Relaxed structures from a DFT study of an O vacancy near the interface of SiO2 on the polar faces of GaN

They can include metastable forms and reference structures, such as a clean host or a free molecule. Learned potentials proposed many of the starting structures, and made any amorphous part.

A periodic cell (Ga79H6N75O72Si33, charge +2), relaxed in r2SCAN:
265
Lattice="11.4786 0 0 -0.4415 11.4701 0 0.483 -0.349 25.1699" pbc="T T T"
N 8.428 7.197 0.466
N 2.252 8.842 0.465
N 4.556 11.109 0.584
N 9.346 4.183 0.692
N 3.183 5.733 0.717
N 0.085 6.477 0.721
N 5.371 8.014 0.677
N 0.971 3.471 0.844
N 6.212 4.887 0.752
N 10.668 9.566 0.82
N 7.688 10.344 0.804
N 1.846 0.462 0.856
N 10.275 1.187 0.894
N 7.159 1.925 0.886
N 4.07 2.729 0.966
Ga 10.215 7.737 1.233
Ga 4.035 9.351 1.215
Ga 3.683 0.886 1.331
Ga 7.981 5.439 1.252
Ga 1.842 7.055 1.279
Ga 7.167 8.543 1.297
Ga 0.979 10.097 1.335
Ga 6.725 0.109 1.356
Ga 8.937 2.433 1.423
Ga 2.722 3.998 1.438
Ga 11.084 4.738 1.361
Ga 4.957 6.207 1.369
Ga 0.523 1.709 1.494
Ga 5.843 3.186 1.52
Ga 9.411 10.888 1.477
N 8.023 5.511 3.248
N 10.213 7.786 3.229
N 4.05 9.329 3.212
N 6.714 0.129 3.323
N 3.643 0.902 3.318
N 11.11 4.735 3.317
N 4.944 6.268 3.312
N 1.857 7.053 3.255
N 7.153 8.545 3.255
N 0.98 10.08 3.291
N 0.545 1.692 3.415
N 8.913 2.45 3.377
N 5.831 3.202 3.434
N 2.728 3.988 3.37
N 9.377 10.855 3.403
Ga 1.878 0.393 3.947
Ga 9.339 4.253 3.943
Ga 3.173 5.781 3.945
Ga 0.076 6.535 3.895
Ga 8.472 7.279 3.917
Ga 5.377 8.064 3.899
Ga 2.31 8.822 3.921
Ga 10.697 9.548 3.936
Ga 7.594 10.325 3.943
Ga 4.506 11.092 3.939
Ga 10.249 1.181 4.001
Ga 7.152 1.909 3.989
Ga 4.046 2.689 3.986
Ga 0.961 3.488 3.991
Ga 6.278 5.01 3.962
N 1.866 0.403 5.905
N 7.137 1.933 5.935
N 4.045 2.71 5.944
N 0.963 3.485 5.928
N 9.343 4.268 5.9
N 6.267 5.024 5.921
N 3.18 5.78 5.899
N 0.081 6.543 5.877
N 8.474 7.309 5.891
N 5.389 8.075 5.877
N 2.313 8.833 5.888
N 10.705 9.573 5.9
N 7.594 10.343 5.905
N 4.506 11.107 5.912
N 10.249 1.182 5.951
Ga 6.716 0.144 6.539
Ga 3.62 0.914 6.541
Ga 0.56 1.69 6.533
Ga 8.907 2.476 6.5
Ga 5.821 3.234 6.531
Ga 2.721 4.004 6.544
Ga 11.117 4.756 6.524
Ga 8.028 5.537 6.544
Ga 4.938 6.3 6.534
Ga 1.852 7.05 6.506
Ga 10.237 7.808 6.536
Ga 7.148 8.573 6.54
Ga 4.071 9.33 6.548
Ga 0.985 10.1 6.531
Ga 9.368 10.844 6.512
N 8.894 2.493 8.434
N 6.727 0.16 8.508
N 3.619 0.929 8.507
N 0.574 1.687 8.491
N 5.818 3.258 8.506
N 2.703 4.014 8.497
N 11.119 4.744 8.483
N 8.021 5.558 8.513
N 4.935 6.316 8.505
N 1.856 7.054 8.453
N 10.233 7.828 8.532
N 7.152 8.598 8.521
N 4.077 9.338 8.534
N 0.994 10.116 8.506
N 9.382 10.851 8.475
Ga 10.238 1.214 8.971
Ga 7.155 1.961 9.068
Ga 4.023 2.74 9.072
Ga 9.343 4.257 9.098
Ga 6.253 5.057 9.123
Ga 3.165 5.79 9.145
Ga 0.109 6.524 9.067
Ga 2.286 8.811 9.117
Ga 10.726 9.622 9.124
Ga 4.513 11.148 9.111
Ga 1.872 0.413 9.181
Ga 0.955 3.469 9.158
Ga 8.45 7.328 9.158
Ga 5.415 8.067 9.172
Ga 7.63 10.376 9.156
N 10.201 1.248 10.854
N 7.12 1.986 11.05
N 4.023 2.761 11.017
N 9.313 4.26 11.029
N 0.1 6.533 11.004
N 6.23 5.074 11.137
N 3.152 5.787 11.068
N 2.31 8.802 11.072
N 7.691 10.426 11.127
N 4.508 11.154 11.098
N 1.884 0.413 11.208
N 0.914 3.433 11.163
N 8.45 7.357 11.196
N 5.444 8.092 11.208
N 10.783 9.612 11.194
Ga 5.79 3.263 11.404
Ga 10.27 7.805 11.419
Ga 4.064 9.354 11.445
Ga 0.425 1.599 11.646
Ga 8.909 2.474 11.623
Ga 9.498 10.987 11.621
Ga 6.734 0.209 11.704
Ga 3.661 1.004 11.732
Ga 11.077 4.769 11.661
Ga 8.016 5.515 11.738
Ga 2.701 4.019 11.788
Ga 4.862 6.302 11.832
Ga 1.84 7.02 11.813
Ga 7.192 8.7 11.914
Ga 1.104 10.083 11.914
O 10.997 0.381 13.126
H 2.757 3.988 13.312
H 1.659 7.002 13.332
O 9.034 2.144 13.408
O 10.851 5.166 13.423
O 6.694 0.155 13.501
O 4.142 1.407 13.46
O 8.13 5.337 13.546
O 4.709 6.256 13.638
O 1.711 9.867 13.641
O 7.232 9.133 13.716
Si 9.897 1.031 14.184
Si 9.535 5.31 14.298
Si 7.08 10.595 14.41
Si 4.366 2.241 14.749
O 8.566 11.24 14.718
O 5.665 3.279 14.816
O 3.33 8.093 14.929
Si 3.925 6.58 14.989
O 9.616 6.858 15.018
Si 2.534 9.51 14.968
O 3.673 10.674 15.166
O 2.706 5.521 15.292
O 10.679 1.765 15.387
O 3.028 2.849 15.368
O 9.552 4.264 15.526
O 6.247 10.586 15.836
O 0.634 3.889 15.859
Si 2.22 4.136 15.965
O 5.188 1.417 16.12
Si 10.669 3.22 16.085
Si 4.785 11.13 16.219
Si 6.158 2.93 16.347
O 4.961 6.449 16.265
O 1.633 9.518 16.306
Si 9.126 7.418 16.38
O 8.646 8.902 16.531
O 7.62 2.57 16.878
O 10.766 10.268 17.039
O 5.575 4.069 17.314
O 2.559 4.125 17.516
O 10.169 2.979 17.614
Si 5.329 5.675 17.63
O 9.173 6.504 17.641
Si 0.72 9.687 17.601
Si 9.276 10.021 17.589
O 4.321 10.757 17.69
O 8.718 -0.227 17.867
Si 8.645 2.962 18.15
O 6.675 6.337 18.271
O 0.538 8.218 18.309
O 4.173 5.772 18.741
O 1.279 10.776 18.661
O 8.279 4.375 18.824
Si 8.145 5.966 18.833
Si 2.818 4.885 18.899
O 9.451 9.271 19.003
Si 4.932 -0.242 19.243
O 1.588 5.877 19.198
O 6.493 0.111 19.349
Si 8.062 0.316 19.294
O 8.423 1.883 19.31
O 4.11 1.145 19.422
Si 0.995 7.319 19.614
O 3.05 3.694 19.937
Si 1.349 -0.086 20.138
O 4.059 9.958 20.145
O 8.582 6.65 20.211
O 1.707 1.482 20.277
Si 3.2 2.147 20.351
O 2.148 8.144 20.362
Si 9.572 10.073 20.431
O 10.831 11.077 20.429
O 11.187 6.975 20.547
O 8.268 11.009 20.547
Si 2.865 9.399 21.093
Si 9.742 7.26 21.208
O 1.802 10.614 21.229
O 9.625 8.856 21.451
O 3.953 2.258 21.759
O 5.34 0.053 22.313
O 3.235 8.922 22.588
O 9.514 6.631 22.687
Si 4.818 1.467 22.855
O 5.738 8.937 23.377
O 4.893 4.452 23.505
O 11.015 4.606 23.526
O 2.303 5.014 23.549
O 1.075 7.623 23.512
O 6.027 2.216 23.634
O 9.761 2.227 23.594
O 8.325 4.396 23.632
O 6.926 6.547 23.641
O 1.098 1.178 23.715
O 7.759 -0.273 23.77
O 4.24 6.892 23.8
O 8.357 8.612 23.758
Ga 5.572 10.673 23.762
O 9.884 10.656 23.771
Ga 0.748 5.869 23.942
Si 8.487 7.018 23.888
Si 2.224 8.678 23.855
O 1.551 10.167 23.914
O 3.679 0.966 23.962
Si 9.76 3.761 24.039
Ga 6.572 3.999 23.986
Ga 10.828 0.89 24.094
Si 3.748 5.363 24.091
Si 5.695 7.546 24.078
Si 8.426 10.148 24.201
Si 2.266 0.251 24.265
H 7.605 1.556 25.029
H 1.469 3.069 24.99
H 11.109 9.344 24.973
H 4.641 2.42 25.123

A periodic cell (Ga79H6N75O72Si33), relaxed in r2SCAN:
265
Lattice="11.4786 0 0 -0.4415 11.4701 0 0.483 -0.349 25.1699" pbc="T T T"
N 8.435 7.192 0.48
N 2.265 8.845 0.458
N 4.564 11.109 0.588
N 9.354 4.178 0.692
N 6.219 4.882 0.749
N 3.192 5.73 0.715
N 0.091 6.474 0.713
N 5.38 8.012 0.68
N 0.981 3.464 0.842
N 10.677 9.56 0.82
N 7.693 10.349 0.82
N 1.854 0.458 0.851
N 10.285 1.185 0.895
N 7.168 1.923 0.889
N 4.079 2.722 0.966
Ga 10.223 7.73 1.24
Ga 4.044 9.348 1.219
Ga 3.688 0.88 1.341
Ga 7.989 5.432 1.259
Ga 1.849 7.054 1.274
Ga 7.175 8.543 1.304
Ga 0.989 10.092 1.333
Ga 6.73 0.108 1.37
Ga 8.947 2.427 1.429
Ga 2.732 3.993 1.436
Ga 11.094 4.734 1.358
Ga 4.967 6.204 1.371
Ga 0.532 1.703 1.5
Ga 5.851 3.182 1.523
Ga 9.421 10.885 1.483
N 8.032 5.496 3.247
N 1.867 7.043 3.248
N 10.223 7.774 3.228
N 4.06 9.318 3.211
N 6.722 0.118 3.33
N 3.649 0.889 3.321
N 11.12 4.721 3.312
N 4.954 6.256 3.31
N 7.162 8.535 3.257
N 0.989 10.07 3.286
N 0.554 1.677 3.418
N 8.923 2.435 3.38
N 5.839 3.189 3.434
N 2.736 3.975 3.365
N 9.387 10.843 3.404
Ga 3.183 5.767 3.946
Ga 0.086 6.521 3.899
Ga 8.48 7.265 3.922
Ga 5.387 8.053 3.907
Ga 2.318 8.812 3.926
Ga 10.708 9.536 3.941
Ga 1.885 0.377 3.964
Ga 10.259 1.165 4.018
Ga 7.162 1.897 4
Ga 4.053 2.676 3.996
Ga 0.971 3.474 3.996
Ga 9.349 4.239 3.951
Ga 6.288 4.997 3.971
Ga 7.606 10.313 3.957
Ga 4.514 11.08 3.951
N 1.872 0.379 5.917
N 7.147 1.913 5.939
N 4.05 2.688 5.946
N 0.974 3.462 5.926
N 9.352 4.244 5.9
N 6.279 5.002 5.92
N 3.193 5.755 5.891
N 0.094 6.521 5.869
N 8.482 7.286 5.882
N 5.4 8.056 5.875
N 2.322 8.821 5.885
N 10.717 9.553 5.892
N 7.609 10.323 5.911
N 4.516 11.09 5.914
N 10.26 1.157 5.962
Ga 8.918 2.452 6.519
Ga 5.828 3.212 6.542
Ga 11.127 4.733 6.531
Ga 4.949 6.282 6.54
Ga 1.869 7.034 6.501
Ga 10.246 7.79 6.539
Ga 9.386 10.813 6.542
Ga 6.727 0.121 6.554
Ga 3.628 0.89 6.56
Ga 0.569 1.671 6.558
Ga 2.727 3.983 6.56
Ga 8.04 5.519 6.559
Ga 7.161 8.55 6.557
Ga 4.082 9.31 6.56
Ga 0.986 10.075 6.563
N 8.907 2.458 8.447
N 1.887 7.035 8.43
N 6.737 0.129 8.512
N 3.623 0.898 8.518
N 0.583 1.669 8.51
N 5.82 3.228 8.502
N 2.704 3.986 8.511
N 11.126 4.714 8.477
N 8.033 5.533 8.517
N 4.947 6.291 8.497
N 10.243 7.797 8.497
N 7.17 8.565 8.523
N 4.094 9.314 8.53
N 0.989 10.08 8.533
N 9.407 10.801 8.496
Ga 10.25 1.167 8.996
Ga 0.126 6.515 9.034
Ga 7.158 1.932 9.079
Ga 4.028 2.71 9.092
Ga 9.352 4.232 9.11
Ga 6.26 5.03 9.128
Ga 3.18 5.766 9.15
Ga 2.306 8.787 9.131
Ga 4.523 11.117 9.134
Ga 1.872 0.381 9.21
Ga 0.951 3.453 9.197
Ga 8.489 7.308 9.199
Ga 5.431 8.04 9.188
Ga 10.731 9.539 9.214
Ga 7.645 10.342 9.175
N 10.213 1.185 10.87
N 0.176 6.507 10.911
N 7.121 1.954 11.047
N 4.02 2.725 11.033
N 9.317 4.228 11.046
N 6.218 5.031 11.115
N 3.185 5.751 11.066
N 2.338 8.779 11.075
N 7.701 10.391 11.134
N 4.517 11.127 11.114
N 1.881 0.38 11.219
N 0.893 3.425 11.231
N 8.477 7.32 11.183
N 5.459 8.059 11.205
N 10.779 9.488 11.283
Ga 5.792 3.227 11.437
Ga 4.085 9.324 11.508
Ga 8.917 2.432 11.611
Ga 6.753 0.173 11.719
Ga 0.421 1.564 11.7
Ga 11.062 4.823 11.652
Ga 7.992 5.496 11.732
Ga 10.312 7.597 11.722
Ga 9.521 10.913 11.66
Ga 3.659 0.965 11.756
Ga 2.711 4 11.807
Ga 4.886 6.275 11.849
Ga 1.864 6.989 11.78
Ga 7.22 8.65 11.919
Ga 1.098 10.032 11.929
O 11.039 0.392 13.149
O 10.501 5.952 13.102
H 2.787 3.985 13.333
H 1.668 6.957 13.299
O 9.005 2.086 13.381
O 6.69 0.139 13.511
O 4.095 1.405 13.485
O 7.944 5.445 13.533
O 4.719 6.246 13.649
O 1.75 9.882 13.64
O 7.182 9.111 13.704
Si 9.891 1.013 14.18
Si 9.356 5.678 14.266
Si 7.084 10.565 14.417
O 8.583 11.199 14.664
Si 4.371 2.245 14.762
O 5.659 3.297 14.77
O 3.361 8.114 14.896
Si 3.963 6.605 15.009
Si 2.546 9.516 14.981
O 9.674 4.333 15.105
O 9.444 7.028 15.136
O 3.663 10.7 15.201
O 2.748 5.539 15.313
O 10.621 1.792 15.383
O 3.077 2.874 15.443
O 0.66 3.893 15.548
O 6.25 10.616 15.835
Si 10.663 3.334 15.878
Si 2.197 4.159 15.926
O 5.217 1.447 16.115
Si 4.8 11.159 16.224
Si 6.164 3.011 16.308
O 4.942 6.509 16.314
Si 8.258 7.356 16.264
O 1.642 9.487 16.31
O 8.414 8.991 16.513
O 7.652 2.711 16.787
O 10.733 10.17 17.001
O 5.514 4.097 17.289
O 10.169 3.27 17.427
O 2.248 4.145 17.517
Si 9.216 9.927 17.523
Si 0.676 9.634 17.576
Si 5.283 5.705 17.671
O 8.956 6.734 17.672
O 4.365 10.774 17.702
O 8.789 -0.198 17.829
Si 8.685 3.114 18.054
O 0.588 8.193 18.341
O 6.503 6.294 18.552
O 1.234 10.756 18.626
O 4.006 5.758 18.651
O 8.27 4.452 18.815
Si 8.094 6.061 18.841
Si 2.689 4.859 18.88
O 9.433 9.288 19.005
Si 5.01 -0.225 19.244
Si 8.141 0.401 19.202
O 8.536 1.964 19.163
O 6.553 0.221 19.314
O 4.129 1.123 19.439
O 1.501 5.833 19.354
Si 0.997 7.335 19.663
O 3.039 3.649 19.871
Si 1.358 -0.125 20.111
O 4.157 9.962 20.154
O 1.706 1.45 20.262
Si 3.194 2.121 20.33
O 8.567 6.633 20.286
O 2.221 8.125 20.362
Si 9.546 10.1 20.403
O 10.87 11.019 20.496
O 8.315 11.136 20.503
O 11.193 7.115 20.637
Si 2.931 9.396 21.065
Si 9.703 7.319 21.222
O 1.871 10.611 21.184
O 9.487 8.908 21.467
O 3.937 2.263 21.752
O 5.347 0.063 22.317
O 3.266 8.937 22.585
O 9.552 6.679 22.726
Si 4.814 1.479 22.842
O 5.745 8.943 23.388
O 4.898 4.457 23.502
O 11.028 4.594 23.529
O 1.099 7.627 23.51
O 6.025 2.225 23.624
O 9.765 2.222 23.599
O 8.335 4.396 23.632
O 2.308 5.02 23.551
O 6.936 6.544 23.649
O 1.102 1.18 23.719
O 7.765 -0.265 23.783
O 4.252 6.895 23.802
O 8.331 8.614 23.806
Si 2.247 8.686 23.838
O 9.89 10.647 23.797
Ga 5.577 10.682 23.762
Ga 0.747 5.878 23.926
Si 8.497 7.022 23.903
O 1.563 10.172 23.902
O 3.682 0.976 23.959
Si 9.768 3.758 24.039
Ga 6.579 4.004 23.979
Ga 10.834 0.884 24.093
Si 3.754 5.367 24.089
Si 5.708 7.548 24.081
Si 8.427 10.152 24.217
Si 2.275 0.253 24.26
H 7.616 1.548 25.033
H 1.476 3.059 24.988
H 11.114 9.338 24.973
H 4.653 2.406 25.122

A periodic cell (Ga79H6N75O72Si33, charge +2), relaxed in r2SCAN:
265
Lattice="11.4786 0 0 -0.4415 11.4701 0 0.483 -0.349 25.1699" pbc="T T T"
N 8.439 7.224 0.479
N 2.252 8.88 0.487
N 4.555 11.126 0.603
N 9.345 4.206 0.712
N 3.187 5.758 0.727
N 0.09 6.504 0.732
N 5.377 8.025 0.698
N 1.855 0.489 0.849
N 6.212 4.902 0.759
N 10.673 9.589 0.837
N 7.687 10.356 0.814
N 10.275 1.211 0.916
N 7.157 1.942 0.901
N 0.971 3.495 0.862
N 4.065 2.743 0.968
Ga 10.219 7.759 1.25
Ga 4.038 9.366 1.234
Ga 7.978 5.461 1.261
Ga 1.845 7.08 1.294
Ga 7.168 8.559 1.314
Ga 6.725 0.124 1.369
Ga 3.681 0.903 1.352
Ga 8.934 2.453 1.439
Ga 2.724 4.019 1.448
Ga 11.085 4.762 1.374
Ga 4.958 6.22 1.387
Ga 0.98 10.131 1.355
Ga 0.528 1.729 1.506
Ga 5.836 3.202 1.528
Ga 9.408 10.908 1.488
N 10.207 7.796 3.247
N 4.039 9.336 3.234
N 6.699 0.137 3.338
N 3.631 0.912 3.339
N 11.103 4.744 3.335
N 8.01 5.519 3.264
N 4.931 6.273 3.333
N 1.851 7.062 3.275
N 7.14 8.554 3.274
N 0.974 10.094 3.311
N 0.54 1.7 3.432
N 8.899 2.457 3.397
N 5.815 3.21 3.446
N 2.72 3.999 3.386
N 9.366 10.863 3.416
Ga 0.07 6.543 3.912
Ga 8.461 7.287 3.928
Ga 5.362 8.069 3.92
Ga 2.298 8.829 3.947
Ga 10.689 9.56 3.949
Ga 1.869 0.403 3.978
Ga 10.241 1.189 4.012
Ga 7.134 1.916 4.002
Ga 4.033 2.698 4.012
Ga 0.956 3.496 4.01
Ga 9.328 4.26 3.956
Ga 6.262 5.014 3.981
Ga 3.162 5.786 3.975
Ga 7.581 10.336 3.957
Ga 4.491 11.099 3.962
N 1.848 0.4 5.939
N 7.103 1.93 5.949
N 9.323 4.26 5.918
N 6.239 5.018 5.943
N 3.159 5.773 5.939
N 0.067 6.539 5.898
N 8.452 7.308 5.903
N 5.357 8.067 5.903
N 2.287 8.826 5.919
N 10.689 9.573 5.912
N 7.569 10.348 5.918
N 4.476 11.104 5.938
N 10.234 1.178 5.964
N 4.021 2.709 5.975
N 0.952 3.482 5.953
Ga 8.877 2.458 6.5
Ga 11.101 4.75 6.532
Ga 8.001 5.533 6.545
Ga 1.834 7.045 6.547
Ga 10.22 7.807 6.539
Ga 7.117 8.575 6.542
Ga 9.348 10.838 6.521
Ga 6.683 0.142 6.562
Ga 3.599 0.915 6.584
Ga 0.539 1.688 6.562
Ga 5.793 3.229 6.565
Ga 2.703 3.997 6.598
Ga 4.915 6.292 6.575
Ga 4.041 9.328 6.581
Ga 0.964 10.096 6.566
N 8.848 2.449 8.432
N 6.676 0.148 8.531
N 0.543 1.68 8.525
N 5.781 3.246 8.545
N 11.09 4.724 8.497
N 7.99 5.543 8.515
N 1.827 7.032 8.506
N 10.207 7.818 8.528
N 7.106 8.594 8.513
N 0.963 10.102 8.548
N 9.353 10.83 8.48
N 3.589 0.927 8.554
N 2.676 3.996 8.57
N 4.907 6.292 8.562
N 4.031 9.325 8.571
Ga 10.206 1.187 8.985
Ga 9.303 4.213 9.038
Ga 7.106 1.942 9.105
Ga 0.063 6.511 9.077
Ga 8.417 7.333 9.119
Ga 1.842 0.404 9.228
Ga 4.003 2.723 9.166
Ga 0.917 3.456 9.202
Ga 6.237 5.029 9.164
Ga 3.135 5.772 9.222
Ga 5.378 8.061 9.196
Ga 2.247 8.795 9.175
Ga 10.689 9.602 9.151
Ga 7.592 10.37 9.152
Ga 4.466 11.132 9.166
N 10.166 1.206 10.864
N 9.253 4.165 10.963
N 0.018 6.498 11.023
N 7.067 1.949 11.089
N 4.005 2.746 11.127
N 8.389 7.367 11.12
N 2.252 8.761 11.148
N 7.648 10.417 11.109
N 1.841 0.402 11.234
N 6.275 5.04 11.21
N 3.134 5.763 11.169
N 5.403 8.079 11.223
N 10.727 9.576 11.225
N 4.445 11.125 11.156
N 0.832 3.438 11.252
Ga 10.197 7.775 11.485
Ga 4.012 9.32 11.523
Ga 8.861 2.4 11.622
Ga 5.776 3.238 11.558
Ga 10.941 4.767 11.599
Ga 8.1 5.531 11.636
Ga 9.449 10.956 11.642
Ga 6.684 0.164 11.73
Ga 0.376 1.569 11.703
Ga 3.607 0.978 11.864
Ga 2.657 3.988 11.893
Ga 4.89 6.28 11.852
Ga 1.769 6.979 11.873
Ga 7.157 8.695 11.884
Ga 1.034 10.075 11.953
O 9.559 5.713 13.031
O 10.989 0.402 13.139
H 1.334 6.797 13.339
O 9.062 2.188 13.42
H 2.61 3.868 13.412
O 6.684 0.073 13.519
O 3.822 1.291 13.632
O 4.997 6.163 13.664
O 7.362 9.105 13.662
O 1.499 9.877 13.71
Si 9.901 1.057 14.21
O 3.23 7.966 14.325
O 7.645 4.528 14.374
Si 7.119 10.531 14.416
O 5.772 2.908 14.506
Si 9.037 5.331 14.511
O 8.575 11.261 14.714
Si 4.001 6.635 14.828
Si 2.498 9.34 14.841
Si 4.464 1.972 14.913
O 2.881 5.501 15.134
O 3.763 10.305 15.067
O 10.133 4.499 15.292
O 8.588 6.703 15.266
O 10.694 1.816 15.394
Si 6.784 3.708 15.483
O 3.411 2.936 15.663
O 6.298 10.369 15.813
O 0.947 3.695 15.897
Si 10.893 3.28 16.048
Si 2.477 4.189 15.998
O 5.082 1.01 16.055
O 4.868 6.994 16.202
Si 4.795 10.874 16.163
O 1.824 9.103 16.287
O 7.792 2.936 16.515
O 5.959 4.679 16.492
Si 8.49 7.321 16.714
O 8.536 8.896 16.692
O 10.97 9.903 16.932
Si 5.589 6.033 17.271
O 10.215 3.207 17.53
O 2.647 4.679 17.497
Si 9.485 9.913 17.549
Si 0.916 9.387 17.578
O 9.539 6.602 17.728
O 7.156 6.706 17.729
O 4.414 10.429 17.665
O 9.138 -0.169 17.763
Si 8.638 3.087 17.914
O 0.837 7.978 18.403
O 4.742 5.788 18.613
O 1.447 10.573 18.565
O 8.22 4.463 18.726
Si 8.504 6.017 18.832
Si 3.298 4.998 18.906
O 8.308 1.925 18.964
O 9.672 9.29 19.026
O 6.811 -0.261 19.141
Si 8.295 0.312 19.098
Si 4.772 10.997 19.148
O 4.522 0.98 19.375
O 3.64 3.586 19.579
O 2.207 5.929 19.654
Si 1.276 7.258 19.806
O 2.028 1.484 19.865
Si 1.629 -0.09 19.969
Si 3.55 2.06 20.115
O 4.332 9.829 20.196
O 8.743 6.671 20.256
O 9.036 -0.261 20.429
Si 9.826 10.159 20.402
O 11.14 11.093 20.407
O 11.378 6.881 20.632
O 2.192 8.305 20.582
Si 3.079 9.51 21.178
O 2.143 10.832 21.151
Si 9.938 7.314 21.251
O 9.845 8.923 21.436
O 4.036 2.226 21.639
O 5.368 0.044 22.329
O 9.605 6.693 22.717
O 3.341 9.068 22.715
Si 4.835 1.475 22.814
O 5.822 8.958 23.413
O 4.904 4.474 23.511
O 1.138 7.65 23.508
O 6.03 2.233 23.613
O 9.755 2.257 23.613
O 8.338 4.433 23.64
O 11.034 4.626 23.558
O 2.319 5.042 23.557
O 6.97 6.58 23.649
O 1.093 1.236 23.74
O 8.416 8.649 23.74
O 7.769 -0.238 23.795
O 4.273 6.916 23.803
Ga 5.583 10.689 23.79
O 9.896 10.694 23.793
O 3.667 1.014 23.914
Si 8.529 7.057 23.891
Si 2.242 8.742 23.881
O 1.511 10.21 23.902
Ga 6.583 4.007 23.984
Ga 0.768 5.901 23.95
Ga 10.829 0.927 24.112
Si 9.768 3.791 24.057
Si 3.763 5.392 24.098
Si 5.729 7.562 24.095
Si 8.437 10.177 24.209
Si 2.265 0.292 24.251
H 7.606 1.567 25.044
H 1.466 3.088 25.008
H 11.114 9.372 24.991
H 4.628 2.422 25.123
